Relaxed structures from a DFT study of interstitial H at the coincidence interface of Pnma NiSi(010) with two sheets of graphene

They can include metastable forms and reference structures, such as a clean host or a free molecule. Learned potentials proposed many of the starting structures, and made any amorphous part.

A periodic cell (HNi48Si48), relaxed in r2SCAN+rVV10:
97
Lattice="10.1996 0 0 0 10.0119 0 0 0 11.1134" pbc="T T T"
Si 0.919 0.83 0.448
Si 0.919 4.176 0.448
Si 0.924 7.509 0.447
Si 6.028 0.842 0.454
Si 6.028 4.164 0.454
Si 6.026 7.509 0.45
Ni 7.628 2.503 1.031
Ni 2.521 5.839 1.03
Ni 7.622 5.838 1.025
Ni 2.521 9.18 1.03
Ni 7.622 9.182 1.025
Ni 2.493 2.504 1.06
Ni 5.072 2.503 1.737
Ni 10.172 2.503 1.719
Ni 5.073 5.834 1.711
Ni 10.171 5.843 1.713
Ni 5.073 9.182 1.711
Ni 10.171 9.174 1.713
Si 3.469 0.831 2.308
Si 8.578 0.833 2.296
Si 3.469 4.176 2.308
Si 8.578 4.174 2.296
Si 3.477 7.509 2.292
Si 8.569 7.509 2.292
Si 1.647 2.503 3.247
Si 6.764 2.503 3.231
Si 1.654 5.843 3.223
Si 6.754 5.839 3.222
Si 1.654 9.175 3.223
Si 6.754 9.178 3.222
Ni 0.057 0.828 3.809
Ni 5.157 0.834 3.809
Ni 0.057 4.179 3.809
Ni 5.157 4.173 3.808
Ni 0.054 7.509 3.8
Ni 5.156 7.509 3.805
Ni 2.606 0.827 4.499
Ni 7.713 0.83 4.49
Ni 2.606 4.179 4.499
Ni 7.713 4.175 4.491
Ni 2.608 7.508 4.487
Ni 7.702 7.508 4.488
Si 4.201 2.503 5.064
Si 9.316 2.503 5.066
Si 4.205 5.843 5.073
Si 9.304 5.846 5.072
Si 4.205 9.175 5.072
Si 9.304 9.172 5.072
Si 0.927 0.83 6.006
Si 6.033 0.825 5.993
Si 0.927 4.176 6.006
Si 6.032 4.181 5.993
Si 0.92 7.509 5.99
Si 6.02 7.509 6.003
Ni 2.534 2.504 6.59
Ni 7.636 2.504 6.57
Ni 2.52 5.859 6.58
Ni 7.623 5.851 6.582
Ni 2.52 9.16 6.58
Ni 7.623 9.168 6.582
Ni 5.098 2.502 7.26
Ni 10.18 2.503 7.267
Ni 5.073 5.834 7.271
Ni 10.178 5.849 7.268
Ni 5.073 9.183 7.271
Ni 10.178 9.167 7.268
Si 3.449 0.808 7.838
Si 8.598 0.812 7.833
Si 3.449 4.199 7.839
Si 8.597 4.195 7.833
Si 3.48 7.509 7.858
Si 8.575 7.509 7.857
Si 6.892 2.503 8.733
Si 1.661 2.503 8.78
Si 1.651 5.846 8.785
Si 6.753 5.841 8.78
Si 1.652 9.171 8.785
Si 6.754 9.176 8.78
H 4.999 2.503 8.919
Ni 0.059 0.836 9.364
Ni 5.143 0.834 9.369
Ni 0.059 4.171 9.364
Ni 5.143 4.172 9.368
Ni 0.054 7.51 9.366
Ni 5.157 7.509 9.367
Ni 7.701 0.837 10.042
Ni 7.701 4.168 10.042
Ni 7.705 7.508 10.049
Ni 2.606 0.834 10.05
Ni 2.606 4.171 10.051
Ni 2.606 7.508 10.052
Si 9.311 2.503 10.637
Si 4.201 5.845 10.636
Si 9.303 5.839 10.63
Si 4.201 9.172 10.636
Si 9.303 9.179 10.63
Si 4.167 2.502 10.72

A periodic cell (HNi48Si48), relaxed in r2SCAN+rVV10:
97
Lattice="10.1996 0 0 0 10.0119 0 0 0 11.1134" pbc="T T T"
Si 0.908 0.829 0.48
Si 6.009 0.835 0.477
Si 0.904 4.183 0.483
Si 6.006 4.173 0.471
Si 0.905 7.511 0.468
Si 6.008 7.508 0.472
Ni 2.506 2.509 1.048
Ni 2.508 9.174 1.048
Ni 7.602 2.51 1.051
Ni 7.603 5.84 1.053
Ni 2.507 5.851 1.058
Ni 7.601 9.172 1.054
Ni 5.053 2.504 1.737
Ni 10.154 2.503 1.734
Ni 5.056 5.84 1.74
Ni 10.154 5.846 1.741
Ni 5.056 9.177 1.739
Ni 10.151 9.173 1.739
Si 3.458 0.835 2.312
Si 8.541 0.835 2.307
Si 3.457 4.175 2.318
Si 8.555 4.173 2.319
Si 3.46 7.511 2.322
Si 8.553 7.506 2.32
Si 1.636 2.503 3.242
Si 6.732 2.505 3.245
Si 6.735 5.834 3.247
Si 1.641 9.172 3.237
Si 1.638 5.839 3.251
Si 6.735 9.173 3.251
Ni 0.024 0.83 3.8
Ni 5.138 0.831 3.83
Ni 0.037 4.174 3.824
Ni 5.136 4.175 3.83
Ni 0.037 7.506 3.828
Ni 5.137 7.507 3.833
Ni 2.594 0.836 4.507
Ni 7.679 0.838 4.511
Ni 2.588 4.166 4.517
Ni 7.688 4.167 4.517
Ni 2.589 7.51 4.515
Ni 7.68 7.496 4.514
Si 4.199 2.503 5.09
Si 9.285 2.502 5.089
Si 4.184 5.839 5.099
Si 9.284 5.838 5.096
Si 4.189 9.175 5.099
Si 9.25 9.159 5.075
Si 0.859 0.741 5.921
Si 6.004 0.833 6.029
Si 0.898 4.189 6.013
Si 6.007 4.169 6.027
Si 0.909 7.505 6.021
Si 6.004 7.5 6.028
Ni 2.535 2.505 6.612
Ni 7.606 2.497 6.61
Ni 2.505 5.837 6.611
Ni 7.604 5.835 6.609
Ni 2.506 9.184 6.605
Ni 7.597 9.174 6.609
Ni 5.057 2.504 7.298
Ni 10.156 2.495 7.298
Ni 5.053 5.834 7.295
Ni 10.151 5.847 7.293
Ni 5.062 9.169 7.295
Ni 10.146 9.163 7.286
H 1.345 1.728 7.356
Si 3.492 0.819 7.887
Si 8.55 0.822 7.882
Si 3.452 4.173 7.893
Si 8.556 4.172 7.874
Si 3.457 7.511 7.873
Si 8.549 7.506 7.877
Si 6.743 2.505 8.805
Si 6.734 5.84 8.805
Si 1.633 5.856 8.8
Si 1.631 9.175 8.795
Si 6.738 9.174 8.811
Si 1.623 2.54 8.965
Ni 0.029 0.824 9.402
Ni 5.15 0.836 9.398
Ni 0.032 4.185 9.389
Ni 5.141 4.175 9.391
Ni 0.033 7.513 9.387
Ni 5.138 7.509 9.386
Ni 2.591 0.815 10.077
Ni 7.688 0.834 10.077
Ni 2.599 4.221 10.097
Ni 7.689 4.174 10.072
Ni 2.588 7.516 10.07
Ni 7.686 7.505 10.073
Si 4.188 2.506 10.655
Si 9.283 2.507 10.657
Si 9.285 5.846 10.661
Si 4.197 5.854 10.663
Si 4.196 9.174 10.658
Si 9.281 9.172 10.661

A periodic cell (HNi48Si48), relaxed in r2SCAN+rVV10:
97
Lattice="10.1996 0 0 0 10.0119 0 0 0 11.1134" pbc="T T T"
Si 0.86 0.93 0.516
Si 5.96 0.93 0.518
Si 0.859 4.266 0.519
Si 5.956 4.269 0.517
Si 0.86 7.606 0.518
Si 5.956 7.604 0.516
Ni 2.456 2.599 1.101
Ni 7.556 2.607 1.091
Ni 2.459 5.936 1.097
Ni 7.557 5.937 1.095
Ni 2.456 9.274 1.1
Ni 7.556 9.265 1.091
Ni 5.005 2.597 1.782
Ni 10.107 2.595 1.789
Ni 5.005 5.936 1.781
Ni 10.112 5.935 1.781
Ni 5.004 9.274 1.782
Ni 10.108 9.275 1.788
Si 8.505 0.929 2.333
Si 3.406 0.93 2.365
Si 3.412 4.268 2.361
Si 8.511 4.271 2.36
Si 3.412 7.605 2.362
Si 8.511 7.601 2.36
Si 1.592 2.603 3.297
Si 6.686 2.605 3.283
Si 1.605 5.936 3.287
Si 6.685 5.936 3.284
Si 1.592 9.27 3.297
Si 6.684 9.265 3.281
Ni 0.003 0.93 3.883
Ni 5.08 0.931 3.88
Ni 0 4.29 3.865
Ni 5.089 4.268 3.876
Ni 0 7.583 3.866
Ni 5.089 7.606 3.876
Ni 2.54 0.93 4.564
Ni 7.588 0.926 4.555
Ni 2.549 4.268 4.56
Ni 7.629 4.274 4.558
Ni 2.548 7.603 4.56
Ni 7.629 7.597 4.558
H 9.094 0.942 5.001
Si 4.144 2.601 5.146
Si 4.144 5.936 5.144
Si 4.143 9.271 5.145
Si 9.252 2.734 5.191
Si 9.236 5.936 5.153
Si 9.252 9.142 5.188
Si 0.92 0.93 6.125
Si 5.938 0.93 6.092
Si 0.888 4.283 6.086
Si 5.954 4.271 6.074
Si 0.887 7.59 6.086
Si 5.954 7.601 6.073
Ni 2.472 2.612 6.662
Ni 7.548 2.606 6.661
Ni 2.47 5.937 6.662
Ni 7.556 5.937 6.661
Ni 2.471 9.261 6.662
Ni 7.549 9.268 6.66
Ni 5.008 2.606 7.347
Ni 10.113 2.601 7.343
Ni 5.011 5.936 7.344
Ni 10.109 5.935 7.346
Ni 5.008 9.265 7.347
Ni 10.113 9.271 7.343
Si 3.414 0.93 7.924
Si 8.505 0.931 7.93
Si 3.414 4.274 7.935
Si 8.507 4.271 7.934
Si 3.413 7.6 7.935
Si 8.507 7.602 7.933
Si 1.594 2.6 8.857
Si 6.688 2.599 8.859
Si 1.589 5.936 8.86
Si 6.688 5.936 8.858
Si 1.594 9.272 8.857
Si 6.688 9.272 8.858
Ni 5.09 0.931 9.437
Ni 10.191 0.931 9.433
Ni 5.092 4.268 9.438
Ni 10.192 4.266 9.436
Ni 5.092 7.606 9.438
Ni 10.192 7.607 9.436
Ni 2.541 0.93 10.12
Ni 7.64 0.929 10.12
Ni 2.542 4.267 10.124
Ni 7.641 4.268 10.123
Ni 2.541 7.604 10.124
Ni 7.641 7.603 10.123
Si 4.138 2.597 10.702
Si 9.24 2.598 10.701
Si 4.14 5.936 10.7
Si 9.242 5.936 10.702
Si 4.138 9.274 10.701
Si 9.24 9.274 10.701

A periodic cell (HNi48Si48), relaxed in r2SCAN+rVV10:
97
Lattice="10.1996 0 0 0 10.0119 0 0 0 11.1134" pbc="T T T"
Si 1.085 0.941 0.778
Si 6.178 0.941 0.793
Si 1.084 4.259 0.781
Si 6.183 4.276 0.787
Si 6.173 7.61 0.786
Si 1.096 7.577 0.952
Ni 2.684 2.604 1.369
Ni 7.778 2.607 1.368
Ni 2.685 5.931 1.371
Ni 7.775 5.942 1.373
Ni 2.688 9.295 1.385
Ni 7.766 9.281 1.38
Ni 0.13 2.599 2.052
Ni 5.231 2.61 2.055
Ni 0.118 5.893 2.079
Ni 5.229 5.94 2.054
Ni 0.127 9.3 2.06
Ni 5.229 9.28 2.059
Si 3.636 0.945 2.644
Si 8.721 0.943 2.641
Si 3.632 4.269 2.643
Si 8.719 4.262 2.645
Si 3.633 7.609 2.639
Si 8.729 7.61 2.637
Si 1.811 2.605 3.564
Si 6.91 2.607 3.568
Si 1.812 5.933 3.578
Si 6.91 5.942 3.567
Si 1.809 9.287 3.577
Si 6.907 9.28 3.574
Ni 0.209 0.943 4.144
Ni 5.314 4.276 4.149
Ni 0.211 7.608 4.143
Ni 5.315 7.607 4.147
Ni 5.316 0.945 4.15
Ni 0.209 4.267 4.153
Ni 2.767 0.942 4.835
Ni 7.861 0.938 4.835
Ni 2.763 4.269 4.837
Ni 7.861 4.274 4.835
Ni 2.763 7.611 4.83
Ni 7.865 7.61 4.832
Si 4.364 2.61 5.417
Si 9.457 2.605 5.418
Si 4.362 5.942 5.415
Si 9.46 5.941 5.414
Si 4.376 9.281 5.402
Si 9.459 9.281 5.407
Si 1.077 0.944 6.333
Si 6.182 0.942 6.346
Si 1.079 4.276 6.346
Si 6.182 4.281 6.343
Si 1.081 7.612 6.338
Si 6.185 7.61 6.34
Ni 2.68 2.611 6.924
Ni 7.779 2.61 6.929
Ni 2.68 5.942 6.92
Ni 7.78 5.942 6.926
Ni 2.693 9.288 6.895
Ni 7.779 9.285 6.926
Ni 0.129 2.605 7.611
Ni 5.237 2.618 7.61
Ni 0.129 5.948 7.613
Ni 5.23 5.948 7.612
Ni 0.123 9.28 7.602
Ni 5.238 9.277 7.606
Si 8.727 0.94 8.194
Si 3.666 0.957 8.171
Si 3.633 4.278 8.191
Si 8.734 4.277 8.195
Si 3.631 7.614 8.184
Si 8.718 7.613 8.186
Si 1.858 9.373 9.017
Si 1.808 2.611 9.117
Si 6.912 2.615 9.124
Si 1.818 5.927 9.108
Si 6.91 5.946 9.124
Si 6.913 9.282 9.125
Ni 0.211 0.932 9.7
Ni 5.318 0.942 9.705
Ni 0.212 4.28 9.706
Ni 5.312 4.282 9.704
Ni 0.182 7.615 9.708
Ni 5.311 7.62 9.706
Ni 2.771 0.95 10.382
Ni 7.855 0.946 10.391
Ni 2.766 4.268 10.389
Ni 7.864 4.28 10.391
Ni 2.759 7.618 10.393
Ni 7.862 7.611 10.394
H 1.367 8.385 10.46
Si 4.367 2.61 10.972
Si 9.46 2.605 10.969
Si 4.362 5.944 10.97
Si 9.464 5.943 10.989
Si 4.366 9.293 10.978
Si 9.424 9.298 10.985

A periodic cell (HNi48Si48), relaxed in r2SCAN+rVV10:
97
Lattice="10.1996 0 0 0 10.0119 0 0 0 11.1134" pbc="T T T"
Si 0.953 0.817 0.427
Si 6.011 0.821 0.434
Si 0.913 4.171 0.423
Si 6.016 4.17 0.442
Si 0.917 7.509 0.443
Si 6.01 7.504 0.44
H 9.01 1.73 0.954
Ni 2.516 2.503 1.018
Ni 7.618 2.495 1.019
Ni 2.513 5.834 1.021
Ni 7.611 5.846 1.023
Ni 2.522 9.168 1.02
Ni 7.606 9.164 1.029
Ni 5.066 2.494 1.706
Ni 10.196 2.5 1.704
Ni 5.065 5.832 1.707
Ni 10.165 5.834 1.705
Ni 5.059 9.172 1.706
Ni 10.166 9.182 1.711
Si 3.464 0.832 2.287
Si 3.468 4.168 2.288
Si 8.559 4.187 2.303
Si 3.465 7.499 2.288
Si 8.569 7.503 2.294
Si 8.52 0.741 2.394
Si 1.659 2.502 3.226
Si 6.746 2.5 3.228
Si 1.644 5.837 3.216
Si 6.744 5.836 3.22
Si 1.65 9.174 3.217
Si 6.712 9.157 3.241
Ni 0.054 0.834 3.809
Ni 5.139 0.837 3.805
Ni 0.049 4.166 3.799
Ni 5.147 4.166 3.8
Ni 0.049 7.509 3.801
Ni 5.14 7.496 3.801
Ni 2.599 0.829 4.486
Ni 7.684 0.826 4.516
Ni 2.598 4.172 4.486
Ni 7.697 4.172 4.492
Ni 2.598 7.504 4.483
Ni 7.698 7.503 4.487
Si 4.193 2.504 5.071
Si 9.296 2.502 5.074
Si 4.196 5.833 5.069
Si 9.299 5.838 5.066
Si 4.195 9.172 5.065
Si 9.3 9.171 5.079
Si 0.919 0.833 6.004
Si 6.002 0.833 6.009
Si 0.917 4.173 5.997
Si 6.015 4.172 5.997
Si 0.92 7.509 5.994
Si 6.014 7.504 5.995
Ni 2.513 2.504 6.579
Ni 7.615 2.503 6.582
Ni 2.516 5.84 6.576
Ni 7.614 5.845 6.575
Ni 2.516 9.176 6.577
Ni 7.611 9.172 6.577
Ni 5.063 2.507 7.265
Ni 10.167 2.506 7.268
Ni 5.064 5.838 7.263
Ni 10.168 5.847 7.258
Ni 5.062 9.169 7.262
Ni 10.168 9.171 7.268
Si 3.47 0.834 7.838
Si 8.568 0.828 7.835
Si 3.467 4.172 7.845
Si 8.565 4.181 7.833
Si 3.468 7.507 7.844
Si 8.566 7.509 7.847
Si 1.648 2.504 8.775
Si 6.744 2.505 8.772
Si 6.745 5.845 8.768
Si 1.658 5.852 8.767
Si 1.656 9.171 8.771
Si 6.741 9.169 8.768
Ni 0.059 4.221 9.332
Ni 0.051 0.814 9.351
Ni 5.149 0.834 9.352
Ni 5.149 4.173 9.357
Ni 0.048 7.515 9.36
Ni 5.146 7.504 9.356
Ni 2.612 0.833 10.031
Ni 7.689 0.819 10.026
Ni 2.602 4.172 10.038
Ni 7.692 4.182 10.04
Ni 2.6 7.507 10.043
Ni 7.694 7.51 10.043
Si 9.281 2.537 10.46
Si 4.204 2.504 10.625
Si 4.195 5.838 10.625
Si 9.293 5.854 10.63
Si 4.199 9.173 10.619
Si 9.292 9.173 10.634

A periodic cell (HNi48Si48), relaxed in r2SCAN+rVV10:
97
Lattice="10.1996 0 0 0 10.0119 0 0 0 11.1134" pbc="T T T"
Si 0.915 0.788 0.378
Si 6.014 0.787 0.382
Si 0.908 4.125 0.379
Si 6.047 4.108 0.402
Si 0.899 7.464 0.387
Si 6.012 7.463 0.389
Ni 7.617 2.446 0.963
Ni 2.509 2.46 0.963
Ni 2.503 5.797 0.971
Ni 7.618 5.8 0.967
Ni 2.509 9.128 0.96
Ni 7.61 9.128 0.961
Ni 5.061 2.453 1.649
Ni 10.161 2.455 1.644
Ni 10.16 5.791 1.648
Ni 10.161 9.134 1.647
Ni 5.074 5.789 1.678
Ni 5.061 9.134 1.654
Si 3.459 0.789 2.227
Si 8.563 0.784 2.23
Si 3.458 4.122 2.24
Si 8.563 4.122 2.226
Si 3.462 7.465 2.236
Si 8.566 7.467 2.233
Si 1.638 2.459 3.156
Si 6.744 2.454 3.157
Si 1.64 5.795 3.166
Si 6.757 5.795 3.171
Si 1.641 9.135 3.159
Si 6.742 9.134 3.159
Ni 0.042 0.79 3.738
Ni 5.143 0.796 3.737
Ni 0.041 4.127 3.738
Ni 5.147 4.123 3.739
Ni 0.045 7.466 3.741
Ni 5.143 7.465 3.744
Ni 2.59 0.798 4.42
Ni 7.695 0.788 4.424
Ni 2.591 4.122 4.429
Ni 7.697 4.12 4.423
Ni 2.592 7.468 4.43
Ni 7.696 7.47 4.426
Si 4.192 2.46 5.009
Si 9.29 2.458 5.005
Si 4.19 5.79 4.997
Si 9.287 5.796 5
Si 4.193 9.143 4.995
Si 9.291 9.134 5.007
Si 0.9 0.803 5.928
Si 6.013 0.796 5.929
Si 0.902 4.122 5.932
Si 6.017 4.12 5.929
Si 0.91 7.467 5.936
Si 6.014 7.468 5.934
Ni 2.51 2.465 6.521
Ni 7.612 2.454 6.518
Ni 2.507 5.776 6.513
Ni 7.609 5.796 6.514
Ni 7.609 9.136 6.519
Ni 2.499 9.183 6.494
Ni 5.065 2.461 7.204
Ni 10.159 2.458 7.205
Ni 5.069 5.782 7.188
Ni 10.147 5.796 7.193
Ni 5.066 9.145 7.202
Ni 10.157 9.135 7.2
Si 3.477 7.5 7.621
Si 3.465 0.805 7.792
Si 8.564 0.789 7.786
Si 3.466 4.124 7.795
Si 8.559 4.124 7.78
Si 8.554 7.467 7.786
Si 1.641 2.459 8.718
Si 6.748 2.454 8.714
Si 1.605 5.779 8.702
Si 6.747 5.783 8.709
Si 1.645 9.133 8.698
Si 6.742 9.133 8.717
H 3.748 6.692 9.226
Ni 0.045 0.784 9.296
Ni 5.146 0.797 9.298
Ni 0.036 4.119 9.296
Ni 5.151 4.115 9.304
Ni 0.042 7.466 9.292
Ni 5.139 7.458 9.294
Ni 2.593 0.785 9.98
Ni 7.694 0.783 9.982
Ni 2.592 4.132 9.986
Ni 7.7 4.123 9.981
Ni 2.563 7.462 9.979
Ni 7.692 7.457 9.981
Si 9.293 2.449 10.563
Si 4.189 2.454 10.57
Si 9.294 5.794 10.562
Si 4.199 9.149 10.579
Si 9.29 9.13 10.563
Si 4.238 5.703 10.67

A periodic cell (C84HNi65Si65), relaxed in r2SCAN+rVV10 with the first 58 atoms held:
215
Lattice="5.0979 5.5565 0 -10.1958 11.1131 0 0.3987 -1.5391 21.9629" pbc="T T T"
C 0.135 -0.316 16.065
C -0.919 0.656 16.063
C 1.834 1.535 16.065
C -0.594 2.065 16.065
C 0.781 2.507 16.068
C -3.021 2.595 16.069
C -1.647 3.036 16.068
C 3.533 3.387 16.069
C 1.106 3.917 16.067
C -1.322 4.446 16.077
C 2.48 4.359 16.07
C 0.053 4.889 16.073
C -3.749 4.976 16.093
C -2.375 5.417 16.093
C 2.805 5.77 16.07
C -4.802 5.947 16.101
C 0.378 6.3 16.075
C 1.752 6.742 16.068
C -2.049 6.828 16.102
C -0.675 7.27 16.094
C -4.477 7.357 16.11
C -3.103 7.799 16.105
C -6.905 7.886 16.104
C -5.531 8.328 16.111
C -0.35 8.68 16.095
C -7.959 8.858 16.09
C 1.024 9.122 16.084
C -2.778 9.209 16.11
C -5.206 9.739 16.106
C -1.403 9.651 16.106
C -3.831 10.181 16.111
C -7.634 10.268 16.077
C -6.26 10.71 16.086
C -1.078 11.061 16.106
C -8.687 11.239 16.065
C -3.506 11.59 16.111
C -2.132 12.033 16.112
C -5.935 12.12 16.08
C -4.56 12.562 16.097
C -6.988 13.09 16.068
C -4.235 13.972 16.084
C -5.289 14.943 16.072
Si -0.189 -0.457 19.531
Si -2.741 3.088 19.543
Si 2.358 3.109 19.535
Si -5.304 5.098 19.546
Si -0.199 5.089 19.543
Si -2.754 8.647 19.548
Si -7.851 8.66 19.534
Si -5.306 10.656 19.54
Ni 0.627 1.664 19.604
Ni -1.927 6.532 19.612
Ni 3.173 6.527 19.611
Ni -4.482 7.213 19.619
Ni 0.625 7.204 19.621
Ni -7.029 12.102 19.615
Ni -1.935 12.096 19.614
Ni -4.481 12.772 19.607
Si -3.162 4.69 0.842
Si -5.729 6.567 0.831
Si -8.281 10.281 0.847
Si -3.18 10.251 0.831
Si -5.733 12.137 0.836
Si -0.612 1.01 0.854
Ni -2.295 2.507 0.878
Ni 0.254 3.207 0.885
Si 1.933 4.721 0.859
Si -0.612 6.551 0.85
Ni -7.411 8.079 0.877
Ni -2.301 8.058 0.863
Ni 0.254 8.745 0.874
Ni -4.861 8.756 0.868
Ni -7.407 13.641 0.884
Ni -4.858 14.328 0.872
Si 1.192 1.945 2.546
Si -1.34 3.779 2.535
Ni -4.768 5.281 2.497
Ni 0.342 5.29 2.539
Ni -2.213 5.961 2.512
Ni 2.899 5.981 2.546
Si -3.91 7.454 2.488
Si 1.21 7.471 2.525
Si -1.359 9.342 2.498
Si -6.47 9.377 2.504
Ni -9.863 10.872 2.54
Ni -4.778 10.867 2.504
Ni -2.231 11.531 2.491
Ni -7.322 11.553 2.523
Si -3.921 13.05 2.513
Si -6.45 14.92 2.532
Si -5.738 6.56 4.141
Ni -7.417 8.086 4.13
Ni -2.326 8.051 4.134
Ni -4.869 8.744 4.126
Si -3.185 10.233 4.128
Si -0.609 1.006 4.24
Ni -2.292 2.513 4.2
Ni 0.257 3.208 4.215
Si -3.17 4.688 4.167
Si 1.949 4.73 4.227
Si -0.626 6.562 4.181
Ni 0.238 8.746 4.153
Si -8.281 10.3 4.212
Si -5.725 12.15 4.173
Ni -7.397 13.66 4.201
Ni -4.858 14.339 4.184
Ni -4.79 5.264 5.786
Ni 0.329 5.298 5.834
Ni -2.249 5.97 5.815
Si -3.949 7.462 5.812
Si 1.209 7.511 5.85
Si -1.393 9.315 5.804
Si -6.424 9.363 5.783
Ni -4.764 10.861 5.796
Ni -2.253 11.51 5.75
Si -3.899 13.063 5.838
Si 1.228 1.968 5.903
Si -1.374 3.796 5.885
Si 3.777 3.784 5.924
Ni 2.881 6 5.92
Ni -9.861 10.892 5.926
Ni -7.29 11.573 5.86
Si -5.87 6.46 7.4
Si -0.635 6.608 7.441
Ni -2.387 8.046 7.435
Ni -7.389 8.108 7.374
Ni 0.202 8.79 7.434
Si -3.197 10.2 7.421
Ni 0.235 3.221 7.534
Ni -4.882 8.674 7.518
Si -8.192 10.226 7.486
Si -5.649 12.137 7.502
Ni -4.793 14.311 7.532
Si -0.623 1.114 7.585
Ni 2.831 2.544 7.618
Ni -2.349 2.623 7.594
Si 1.907 4.696 7.563
Si -3.256 4.828 7.597
Ni 0.447 -0.232 8.954
Ni -5.079 5.174 9.028
Ni 0.338 5.373 9.015
Ni 2.855 6.067 9.022
Ni -7.225 11.473 9.039
Si -1.403 4.028 9.095
Ni -2.135 6.208 9.12
Ni -4.608 10.887 9.079
Si 1.262 1.869 9.224
Si 3.752 4.038 9.163
Si -4.068 7.258 9.152
Si 1.085 7.49 9.195
Si -6.399 9.435 9.219
Si -3.495 12.967 9.258
Si -1.14 8.514 9.396
Ni -6.335 7.249 9.519
Si -2.257 10.738 9.599
Ni -5.636 13.177 9.604
H 0.999 2.626 10.47
C 0.232 -0.352 12.707
C 0.556 1.058 12.719
C 1.931 1.5 12.726
C -1.872 1.587 12.712
C -0.496 2.03 12.72
C -2.924 2.559 12.724
C 2.255 2.91 12.727
C -0.172 3.439 12.729
C 3.629 3.354 12.71
C 1.202 3.882 12.73
C -2.6 3.969 12.73
C -1.225 4.411 12.731
C 3.954 4.763 12.709
C -3.652 4.94 12.744
C 1.526 5.292 12.719
C 2.902 5.734 12.71
C -0.901 5.82 12.738
C 0.474 6.263 12.73
C 0.798 7.673 12.736
C -6.483 9.261 12.745
C -8.911 9.79 12.715
C -7.536 10.232 12.725
C -4.784 11.112 12.743
C -7.213 11.641 12.717
C -5.837 12.083 12.715
C -5.512 13.494 12.701
C -4.136 13.937 12.722
C -3.328 6.349 12.755
C -1.953 6.791 12.751
C -5.754 6.879 12.769
C -4.38 7.321 12.766
C -6.807 7.851 12.758
C -1.629 8.201 12.764
C -0.254 8.644 12.756
C -4.056 8.731 12.764
C -2.682 9.172 12.775
C -5.108 9.703 12.751
C 0.071 10.054 12.757
C -2.357 10.583 12.775
C -0.981 11.026 12.775
C -3.41 11.556 12.765
C -3.085 12.965 12.753
Si -0.926 2.231 21.147
Si -3.485 5.942 21.142
Si 1.619 5.941 21.149
Si -6.045 7.804 21.147
Si -0.934 7.794 21.146
Si -3.492 11.514 21.147
Si -6.034 13.361 21.149
Si 1.609 0.407 21.151
Ni -4.371 3.761 21.154
Ni 0.732 3.761 21.156
Ni -1.819 4.417 21.159
Ni 3.286 4.427 21.158
Ni -9.471 9.332 21.152
Ni -4.382 9.328 21.155
Ni -6.927 9.99 21.151
Ni -1.831 9.982 21.155
